Relaxed point defects in DyBO3 (P-1)

Each is one defect in a periodic cell, named by the atoms that it adds and removes. Nearby atoms may have rearranged, and its site needn't be the most stable one. Unless it was free, the lattice is the bulk crystal's, which may come from another functional.

One interstitial Li atom (B20Dy20LiO60, charge +1), loosely relaxed in r2SCAN:
101
Lattice="8.088 -6.0208 -0.026 -6.0642 -6.967 5.9712 -8.3031 -5.1389 -5.9845" pbc="T T T"
O -7.064 -6.963 -5.264
O -5.089 -8.974 -5.245
Dy -4.847 -6.644 -4.922
O -3.269 -10.395 -4.8
O -0.832 -11.532 -4.658
B -8.214 -6.666 -4.571
Dy -1.104 -9.381 -4.392
B -4.434 -9.814 -4.337
B 1.666 -9.801 -4.343
O -8.813 -7.715 -3.877
O -2.765 -7.731 -3.943
O 1.03 -10.008 -3.173
Li -0.676 -5.965 -3.217
O -5.035 -10.03 -3.149
O -3.436 -13.218 -2.911
O -5.415 -7.187 -2.868
O 0.752 -7.141 -2.9
O -1.663 -9.511 -2.153
O -7.744 -9.554 -2.142
O -3.605 -3.481 -2.127
Dy -7.378 -13.919 -1.677
B -4.04 -13.455 -1.74
Dy -9.339 -7.879 -1.65
Dy -3.288 -7.875 -1.669
B -6.035 -7.413 -1.693
B 0.125 -7.389 -1.714
Dy 2.888 -7.844 -1.648
B -2.259 -10.571 -1.461
B -4.229 -4.541 -1.456
O -7.641 -11.752 -1.368
O -1.545 -11.722 -1.408
B -8.354 -10.6 -1.446
O -1.058 -6.749 -1.385
O -3.505 -5.686 -1.387
O 2.583 -5.677 -1.369
B 1.879 -4.522 -1.44
O -5.208 -12.893 -1.261
O 5.032 -6.801 -1.28
O -7.201 -6.837 -1.241
Dy -11.76 -10.624 -1.111
Dy -5.656 -10.597 -1.115
Dy 0.45 -10.584 -1.124
Dy -1.559 -4.464 -0.993
O -3.377 -14.306 -0.84
O -9.507 -10.295 -0.76
O -3.411 -10.28 -0.763
O 2.701 -10.258 -0.805
O -5.389 -8.268 -0.79
O 0.721 -8.225 -0.803
O 0.713 -4.216 -0.77
O -1.249 -2.2 -0.763
O -5.032 -15.921 0.708
O -0.892 -9.873 0.729
O -8.958 -7.895 0.724
O -2.862 -7.858 0.681
O 3.224 -7.852 0.701
O -6.988 -13.872 0.802
O -6.997 -9.903 0.773
O -2.891 -3.832 0.783
Dy -4.654 -13.636 0.961
Dy -6.712 -7.563 1.065
Dy -0.632 -7.549 1.072
Dy 5.471 -7.516 1.054
O -5.197 -11.365 1.211
O -11.314 -11.326 1.216
O 0.922 -11.303 1.182
O -1.079 -5.271 1.199
B -8.246 -13.655 1.321
O -8.908 -12.478 1.315
O -2.722 -12.445 1.304
O -4.723 -6.407 1.32
O 1.362 -6.394 1.33
B -2.013 -13.597 1.387
B -4.012 -7.558 1.383
B 2.074 -7.545 1.39
B -6.358 -10.767 1.646
B -0.245 -10.722 1.637
Dy -9.149 -10.291 1.587
Dy -3.016 -10.273 1.597
Dy 3.067 -10.263 1.577
Dy 1.107 -4.228 1.611
B -2.243 -4.697 1.68
O -2.644 -14.645 2.067
O -4.61 -8.608 2.085
O 1.463 -8.594 2.085
O -6.987 -11.082 2.819
O -0.858 -10.937 2.818
O -2.851 -4.93 2.85
O -7.324 -8.158 3.102
O -1.234 -8.093 3.101
O -3.572 -10.446 3.832
O 2.534 -10.437 3.813
Dy -5.169 -8.777 4.33
B -7.952 -8.333 4.28
B -1.844 -8.314 4.283
B 1.922 -11.475 4.516
O -5.471 -6.616 4.609
O -3.024 -7.753 4.732
Dy -1.484 -11.488 4.859
O 0.776 -11.15 5.212
O -1.192 -9.153 5.196

One interstitial Li atom (B20Dy20LiO60, charge -1), loosely relaxed in r2SCAN:
101
Lattice="8.088 -6.0208 -0.026 -6.0642 -6.967 5.9712 -8.3031 -5.1389 -5.9845" pbc="T T T"
O -5.059 -8.964 -5.226
O -7.05 -6.93 -5.206
Li -7.199 -4.968 -5.219
Dy -4.753 -6.636 -4.914
O -3.249 -10.383 -4.728
O -0.842 -11.567 -4.641
B -8.253 -6.732 -4.556
Dy -1.099 -9.3 -4.358
B -4.432 -9.823 -4.313
B 1.913 -9.362 -4.172
O -8.849 -7.785 -3.911
O -2.7 -7.646 -3.863
O 0.95 -10.013 -3.257
O -5.097 -10.068 -3.161
O -3.468 -13.234 -2.915
O -5.342 -7.205 -2.859
O 0.685 -7.034 -2.869
O -7.759 -9.56 -2.128
O -1.671 -9.498 -2.146
O -3.557 -3.545 -2.128
Dy 2.871 -7.887 -1.804
Dy -7.38 -13.943 -1.668
B -4.075 -13.464 -1.739
Dy -9.388 -7.875 -1.666
B -6.023 -7.415 -1.709
B 0.086 -7.356 -1.707
Dy -3.274 -7.871 -1.637
O -1.572 -11.722 -1.476
B -2.279 -10.57 -1.491
O -7.695 -11.766 -1.371
B -8.386 -10.602 -1.444
B -4.208 -4.57 -1.443
B 1.897 -4.574 -1.414
O -5.255 -12.909 -1.289
O -7.194 -6.822 -1.321
O -3.507 -5.722 -1.326
O 2.61 -5.717 -1.315
Dy -11.776 -10.588 -1.159
Dy 0.444 -10.569 -1.224
O -1.099 -6.816 -1.244
Dy -5.709 -10.607 -1.088
O 5.158 -6.724 -1.1
Dy -1.505 -4.536 -1.133
O -3.411 -14.312 -0.847
O -9.552 -10.281 -0.793
O -3.436 -10.286 -0.803
O 2.698 -10.282 -0.842
O -5.422 -8.281 -0.78
O 0.72 -8.248 -0.844
O -1.213 -2.23 -0.759
O 0.777 -4.237 -0.681
O -8.976 -7.748 0.55
O -5.103 -15.882 0.652
O -7.034 -13.871 0.706
O -0.922 -9.901 0.698
O -2.886 -7.881 0.705
O 3.217 -7.907 0.683
O -2.88 -3.858 0.715
O -7.119 -9.896 0.842
Dy -4.762 -13.654 1.022
Dy -0.636 -7.582 1.022
Dy 5.446 -7.546 1.033
O -11.398 -11.397 1.081
O -5.232 -11.292 1.108
O 0.913 -11.308 1.148
Dy -6.767 -7.584 1.074
O -2.816 -12.473 1.248
O -1.067 -5.294 1.183
O -4.758 -6.442 1.337
O 1.36 -6.442 1.326
B -8.149 -13.546 1.441
B -4.043 -7.59 1.389
B 2.073 -7.597 1.37
B -1.841 -13.407 1.471
O -8.831 -12.376 1.454
Dy 3.062 -10.281 1.536
B -0.262 -10.744 1.597
Dy -3.05 -10.316 1.563
Dy -9.461 -10.204 1.575
B -2.238 -4.711 1.617
Dy 1.126 -4.283 1.616
B -6.334 -10.672 1.697
O -4.64 -8.65 2.067
O 1.462 -8.641 2.076
O -1.849 -14.181 2.564
O -0.887 -10.992 2.773
O -2.86 -4.933 2.79
O -6.617 -10.764 3.007
O -1.222 -8.132 3.08
O -7.196 -7.939 3.224
O -3.581 -10.514 3.805
O 2.518 -10.55 3.769
Dy -5.21 -8.889 4.261
B -1.855 -8.336 4.254
B -7.871 -8.245 4.358
B 1.927 -11.529 4.565
O -3.04 -7.78 4.676
O -5.435 -6.651 4.81
Dy -1.48 -11.52 4.853
O 0.766 -11.168 5.209
O -1.199 -9.157 5.186

One interstitial Li atom (B20Dy20LiO60, charge -3), loosely relaxed in r2SCAN:
101
Lattice="8.088 -6.0208 -0.026 -6.0642 -6.967 5.9712 -8.3031 -5.1389 -5.9845" pbc="T T T"
O -7.025 -6.869 -5.26
Li -7.172 -4.912 -5.341
O -5.075 -8.956 -5.222
Dy -4.749 -6.61 -4.903
O -0.844 -11.539 -4.709
O -3.258 -10.373 -4.745
B -8.218 -6.682 -4.596
Dy -1.097 -9.294 -4.356
B -4.447 -9.827 -4.323
B 1.885 -9.373 -4.189
O -8.775 -7.729 -3.923
O -2.711 -7.637 -3.849
O 0.9 -10.002 -3.255
O -5.118 -10.104 -3.182
O -3.492 -13.075 -2.861
O -5.373 -7.205 -2.872
O 0.744 -7.009 -2.833
O -7.755 -9.608 -2.09
O -1.696 -9.478 -2.142
O -3.535 -3.467 -2.114
Dy 2.851 -7.862 -1.778
Dy -7.349 -13.977 -1.678
B -4.073 -13.44 -1.708
Dy -9.416 -7.914 -1.708
B -6.06 -7.457 -1.733
B 0.092 -7.341 -1.7
Dy -3.312 -7.856 -1.58
O -1.557 -11.711 -1.501
Dy -11.647 -10.66 -1.46
B -2.283 -10.572 -1.501
B -4.205 -4.529 -1.507
O -7.674 -11.814 -1.376
B -8.376 -10.651 -1.405
O -3.495 -5.676 -1.441
B 1.892 -4.553 -1.396
O -7.207 -6.841 -1.321
O -1.096 -6.797 -1.275
O 2.619 -5.688 -1.282
O -5.278 -12.94 -1.243
Dy 0.425 -10.578 -1.228
Dy -5.712 -10.639 -1.097
O 5.142 -6.745 -1.076
Dy -1.521 -4.536 -1.058
O 2.681 -10.258 -0.936
O -5.485 -8.389 -0.864
O -3.423 -14.309 -0.839
O -3.445 -10.298 -0.816
O 0.695 -8.248 -0.83
O -9.513 -10.393 -0.694
O 0.778 -4.234 -0.652
O -1.229 -2.248 -0.741
O -9.01 -7.804 0.552
O -5.122 -15.877 0.653
O -0.967 -9.893 0.706
O -2.888 -7.852 0.671
O 3.211 -7.924 0.669
O -7.017 -13.867 0.762
O -2.931 -3.929 0.827
O -7.135 -9.928 0.874
O -4.927 -6.457 0.86
Dy -4.727 -13.669 1.034
Dy -0.682 -7.561 1.032
O -11.417 -11.392 1.11
O 0.833 -11.344 1.122
O -5.212 -11.247 1.129
Dy -6.748 -7.642 1.051
Dy 5.438 -7.601 1.067
O -1.061 -5.33 1.148
O -2.792 -12.383 1.191
O 1.36 -6.477 1.347
B -1.867 -13.359 1.438
Dy 3.038 -10.421 1.434
B 2.066 -7.64 1.37
B -8.15 -13.533 1.47
O -8.835 -12.364 1.466
Dy -3.122 -10.169 1.548
B -3.908 -7.189 1.537
B -0.312 -10.748 1.596
Dy -9.519 -10.169 1.561
Dy 1.095 -4.323 1.632
B -6.339 -10.68 1.731
B -2.253 -4.819 1.77
O 1.465 -8.687 2.067
O -4.59 -8.39 2.186
O -1.955 -14.109 2.552
O -0.887 -10.964 2.801
O -6.593 -10.781 3.046
O -1.183 -8.169 3.109
O -2.188 -4.404 3.079
O -7.245 -7.97 3.228
O 2.588 -10.555 3.72
O -3.605 -10.502 3.8
Dy -5.208 -8.866 4.253
B -1.808 -8.374 4.286
B -7.894 -8.272 4.372
B 1.988 -11.517 4.536
O -2.974 -7.815 4.737
O -5.4 -6.648 4.757
Dy -1.47 -11.531 4.852
O 0.819 -11.152 5.169
O -1.152 -9.198 5.213

One interstitial Li atom (B20Dy20LiO60, charge -2, atomic moments summing to 0.6 μB), loosely relaxed in r2SCAN:
101
Lattice="8.088 -6.0208 -0.026 -6.0642 -6.967 5.9712 -8.3031 -5.1389 -5.9845" pbc="T T T"
O -7.034 -7.015 -5.263
Dy -4.585 -6.715 -4.853
O -3.272 -10.493 -4.765
O -0.809 -11.55 -4.656
B -8.172 -6.682 -4.583
Dy -1.22 -9.381 -4.387
B -4.402 -9.845 -4.283
B 1.636 -9.817 -4.348
O -8.809 -7.72 -3.874
O -2.845 -7.934 -3.753
Li -1.308 -6.873 -3.279
O -5.027 -10.051 -3.105
O 1.083 -10.056 -3.141
O -3.402 -13.291 -2.885
O 0.611 -7.289 -2.897
O -5.498 -7.221 -2.88
O -7.739 -9.525 -2.152
O -3.57 -3.544 -2.187
O -1.56 -9.585 -2.078
B -4.041 -13.476 -1.711
Dy -3.326 -7.974 -1.661
B 0.115 -7.486 -1.654
B -6.068 -7.441 -1.688
Dy -7.386 -13.932 -1.575
Dy -9.371 -7.914 -1.643
Dy 2.904 -7.928 -1.631
O -7.685 -11.741 -1.455
B -8.372 -10.577 -1.496
B -4.192 -4.593 -1.481
B -2.23 -10.607 -1.411
O -3.516 -5.756 -1.429
O 2.557 -5.761 -1.424
B 1.866 -4.593 -1.429
O -5.201 -12.876 -1.288
O -1.561 -11.781 -1.348
Dy -1.47 -4.561 -1.259
O -7.225 -6.86 -1.207
O -1.072 -6.908 -1.245
O 4.963 -6.857 -1.206
Dy -11.804 -10.668 -1.105
Dy 0.457 -10.619 -1.12
Dy -5.694 -10.606 -1.009
O -3.417 -14.32 -0.784
O -9.545 -10.253 -0.847
O -3.398 -10.276 -0.768
O 2.747 -10.271 -0.816
O -5.413 -8.286 -0.784
O 0.789 -8.28 -0.75
O -1.279 -2.203 -0.772
O 0.75 -4.313 -0.681
O -5.107 -15.933 0.735
O -6.957 -13.658 0.723
O -0.915 -9.892 0.745
O -9.011 -7.88 0.72
O -2.859 -7.866 0.74
O 3.234 -7.908 0.747
O -2.88 -3.888 0.717
O -7.048 -9.829 0.752
O 3.255 -3.895 0.753
Dy -4.741 -13.559 1.042
O -8.939 -12.317 1.134
O -5.115 -11.284 1.142
Dy -6.734 -7.626 1.099
Dy -0.621 -7.555 1.092
Dy 5.505 -7.592 1.06
O -11.343 -11.306 1.165
O 0.915 -11.293 1.183
O -1.067 -5.308 1.231
B -7.532 -12.412 1.279
O -2.735 -12.414 1.339
O -4.75 -6.404 1.268
O 1.393 -6.413 1.349
B -2.051 -13.57 1.405
B 2.084 -7.573 1.436
B -4.014 -7.533 1.403
Dy -9.171 -10.207 1.51
B -0.262 -10.737 1.649
Dy -3.088 -10.261 1.607
Dy 3.08 -10.274 1.593
B -2.256 -4.745 1.629
Dy 1.143 -4.212 1.613
B -6.505 -11.011 1.661
O -2.673 -14.609 2.109
O -4.615 -8.55 2.131
O 1.47 -8.608 2.14
O -0.859 -10.976 2.834
O -2.917 -4.97 2.796
O -6.523 -10.544 3.032
O -1.248 -8.125 3.099
O -7.431 -7.971 3.145
O 2.507 -10.469 3.838
O -3.577 -10.508 3.863
Dy -5.255 -8.904 4.281
B -1.865 -8.353 4.278
B -7.994 -8.311 4.31
B 1.902 -11.524 4.528
O -5.489 -6.661 4.602
O -3.008 -7.764 4.742
Dy -1.511 -11.536 4.86
O 0.752 -11.198 5.229
O -1.217 -9.237 5.152

One interstitial Li atom (B20Dy20LiO60, atomic moments summing to 0.6 μB), loosely relaxed in r2SCAN:
101
Lattice="8.088 -6.0208 -0.026 -6.0642 -6.967 5.9712 -8.3031 -5.1389 -5.9845" pbc="T T T"
Li -7.245 -5.015 -5.3
O -5.074 -8.959 -5.238
O -7.067 -6.916 -5.227
Dy -4.744 -6.631 -4.896
O -3.265 -10.391 -4.778
O -0.881 -11.576 -4.714
B -8.272 -6.724 -4.568
B -4.439 -9.822 -4.334
Dy -1.101 -9.319 -4.348
B 1.804 -9.583 -4.075
O -8.844 -7.768 -3.892
O -2.688 -7.661 -3.87
O 0.847 -10.234 -3.262
O -5.076 -10.066 -3.17
O -3.466 -13.226 -2.916
O -5.381 -7.216 -2.876
O 0.674 -7.122 -2.879
O -7.744 -9.55 -2.141
O -1.666 -9.502 -2.143
O -3.567 -3.494 -2.118
B -4.048 -13.439 -1.722
Dy 2.852 -7.881 -1.739
B -6.014 -7.419 -1.704
B 0.079 -7.387 -1.701
Dy -7.372 -13.925 -1.646
Dy -9.346 -7.869 -1.648
Dy -3.256 -7.861 -1.635
B -2.268 -10.57 -1.474
B -4.217 -4.541 -1.456
B 1.888 -4.533 -1.45
O -7.663 -11.754 -1.382
O -1.56 -11.724 -1.447
B -8.352 -10.59 -1.439
O -3.516 -5.698 -1.379
O 2.593 -5.684 -1.389
O -5.221 -12.885 -1.253
O -7.184 -6.838 -1.271
O 5.049 -6.79 -1.255
Dy 0.443 -10.59 -1.154
O -1.089 -6.822 -1.229
Dy -5.66 -10.601 -1.101
Dy -11.71 -10.548 -1.089
Dy -1.521 -4.542 -1.099
O -3.375 -14.274 -0.817
O -3.419 -10.269 -0.784
O 2.698 -10.264 -0.832
O -5.379 -8.263 -0.782
O 0.726 -8.264 -0.829
O -1.241 -2.214 -0.784
O -9.495 -10.266 -0.739
O 0.748 -4.205 -0.745
O -6.989 -13.906 0.713
O -0.896 -9.882 0.73
O -2.874 -7.87 0.716
O 3.214 -7.891 0.685
O -8.927 -7.783 0.657
O -2.882 -3.861 0.75
O -5.01 -15.875 0.787
O -7.028 -9.884 0.753
Dy 5.43 -7.547 1.016
Dy -4.719 -13.59 1.06
Dy -0.625 -7.557 1.052
Dy -6.717 -7.544 1.051
O -2.735 -12.37 1.218
O -11.332 -11.345 1.228
O -5.194 -11.297 1.181
O 0.935 -11.291 1.182
O -1.058 -5.279 1.199
B -1.967 -13.478 1.349
O -4.717 -6.395 1.343
O 1.368 -6.416 1.306
B -8.126 -13.584 1.41
O -8.825 -12.424 1.359
B -4.02 -7.552 1.406
B 2.074 -7.571 1.38
B -0.241 -10.726 1.636
Dy -9.162 -10.263 1.613
Dy 3.076 -10.254 1.568
Dy -3.019 -10.245 1.582
Dy 1.116 -4.265 1.607
B -6.348 -10.71 1.657
B -2.221 -4.696 1.66
O -2.492 -14.486 2.121
O -4.638 -8.597 2.095
O 1.47 -8.604 2.102
O -0.847 -10.952 2.82
O -6.899 -10.881 2.876
O -2.813 -4.903 2.852
O -1.258 -8.111 3.093
O -7.278 -8.033 3.14
O -3.576 -10.451 3.813
O 2.55 -10.489 3.816
Dy -5.198 -8.835 4.291
B -7.93 -8.299 4.295
B -1.854 -8.319 4.285
B 1.948 -11.491 4.565
O -3.02 -7.744 4.75
O -5.406 -6.617 4.778
Dy -1.477 -11.503 4.862
O 0.786 -11.177 5.222
O -1.191 -9.16 5.192
